Relaxed surfaces of Cs4Br3CN (R3m)

Miller indices refer to the conventional cell with roughly a = 12.1 Å, c = 7.6 Å. A slab's termination, or an adsorbate's site, needn't be the most stable one. Unless it was free, the lattice is the bulk crystal's, which may come from another functional.

A (11-20) slab (9 Br, 3 C, 12 Cs and 3 N atoms), relaxed in r2SCAN with the first 13 atoms held:
27
Lattice="7.4135 0 0 2.6544 7.2104 0 0 0 34.4798" pbc="T T F"
Br 6.213 1.795 14.215
Br 3.834 5.4 14.24
Cs 7.527 5.442 14.168
Cs 2.493 1.836 14.287
N 1.093 2.968 17.24
Cs 5.106 3.604 17.24
C 1.497 4.067 17.24
Cs 2.648 7.193 17.24
Br 6.371 7.195 17.24
Cs 2.493 1.836 20.193
Br 3.834 5.4 20.24
Br 6.213 1.795 20.265
Cs 7.527 5.442 20.312
Cs 7.785 5.438 8.245
Br 4.101 5.404 8.293
C 4.416 0.072 10.856
Cs 0.432 0.046 11.207
Cs 4.801 3.431 11.212
Br 8.548 3.601 11.164
N 3.62 0.188 11.705
N 3.62 0.188 22.774
Cs 0.432 0.046 23.273
Cs 4.801 3.431 23.268
Br 8.548 3.601 23.316
C 4.416 0.072 23.624
Br 4.101 5.404 26.187
Cs 7.785 5.438 26.235
